Relaxed structures from a DFT study of the aqueous cleavage of the Si-O bond of Si(OSiH3)2(OH)-OSiH3 (a cluster model of SiO2) by HO2⁻ (keeping its O-O bond); 3 further explicit waters

They can include metastable forms and fragments. Learned potentials proposed many of the starting structures.

The reactants' complex (17 H, 9 O and 4 Si atoms, charge -1, singlet), relaxed in B3LYP-D4 in a continuum of water:
30
pbc="F F F"
O 0.136 0.028 0.989
Si -0.353 0.871 -0.266
O 0.787 0.932 -1.451
Si 2.38 0.745 -1.799
O -1.716 0.28 -0.951
Si -2.336 -0.848 -1.971
O -0.715 2.425 0.122
Si -0.038 3.889 0.436
O 0.644 -2.607 -0.704
O 1.497 -2.087 0.342
O -1.264 -3.727 0.841
O -1.66 -1.445 2.247
O 2.048 1.288 2.39
H 2.752 1.413 1.737
H 2.6 -0.548 -2.488
H 2.795 1.849 -2.697
H 3.196 0.792 -0.56
H -1.357 -1.189 -3.032
H -3.556 -0.281 -2.594
H -2.7 -2.073 -1.223
H -0.062 4.154 1.895
H -0.825 4.934 -0.26
H 1.365 3.923 -0.047
H 1.002 -1.245 0.618
H -1.463 -2.929 1.399
H -0.892 -4.378 1.455
H -2.531 -1.051 2.086
H -1.006 -0.84 1.782
H 1.332 0.81 1.888
H -0.059 -3.084 -0.184

The products' complex (17 H, 9 O and 4 Si atoms, charge -1, singlet), relaxed in B3LYP-D4 in a continuum of water:
30
pbc="F F F"
O 1.088 -0.084 0.135
Si 0.203 1.129 0.622
O 1.047 2.455 1.078
Si 2.51 3.202 0.96
O -0.786 0.701 1.852
Si -2.171 1.02 2.675
O -0.024 -2.36 0.147
Si -1.125 -2.691 1.327
O -0.761 1.809 -0.596
O -1.677 0.799 -1.108
O 2.195 0.312 -2.23
O -0.608 -2.822 -2.477
O -0.347 -0.169 -3.195
H 0.438 -1.432 0.145
H 2.779 3.581 -0.449
H 3.587 2.301 1.438
H 2.466 4.418 1.803
H -2.059 2.326 3.372
H -2.371 -0.055 3.673
H -3.328 1.062 1.749
H -2.371 -1.896 1.17
H -1.466 -4.13 1.208
H -0.569 -2.431 2.679
H -1.182 0.456 -1.916
H 2.831 -0.397 -2.409
H 1.846 0.132 -1.305
H 0.078 -3.403 -2.84
H -0.375 -2.713 -1.521
H 0.595 0.019 -2.96
H -0.442 -1.138 -3.028

An intermediate (17 H, 9 O and 4 Si atoms, charge -1, singlet), relaxed in B3LYP-D4 in a continuum of water:
30
pbc="F F F"
O 0.649 0.419 1.237
Si 0.019 -0.307 -0.12
O 0.842 -1.802 0.229
Si 1.847 -2.344 1.388
O -1.475 -1.088 -0.178
Si -1.849 -2.688 -0.046
O 0.778 -0.121 -1.599
Si 1.844 -1.095 -2.385
O -0.919 1.266 -0.406
O -1.872 1.158 -1.493
O -2.355 2.327 1.626
O 0.313 3.143 1.978
O 0.543 3.502 -0.819
H 0.473 1.362 1.443
H 2.198 -3.753 1.068
H 1.22 -2.325 2.737
H 3.112 -1.563 1.458
H -1.207 -3.504 -1.104
H -3.321 -2.78 -0.215
H -1.5 -3.238 1.286
H 2.173 -0.413 -3.663
H 1.263 -2.422 -2.703
H 3.105 -1.284 -1.626
H -2.281 0.291 -1.286
H -1.9 1.904 0.853
H -2.973 2.964 1.239
H 0.499 3.443 1.062
H -0.664 3.042 1.994
H 1.409 3.25 -1.172
H 0.026 2.656 -0.783
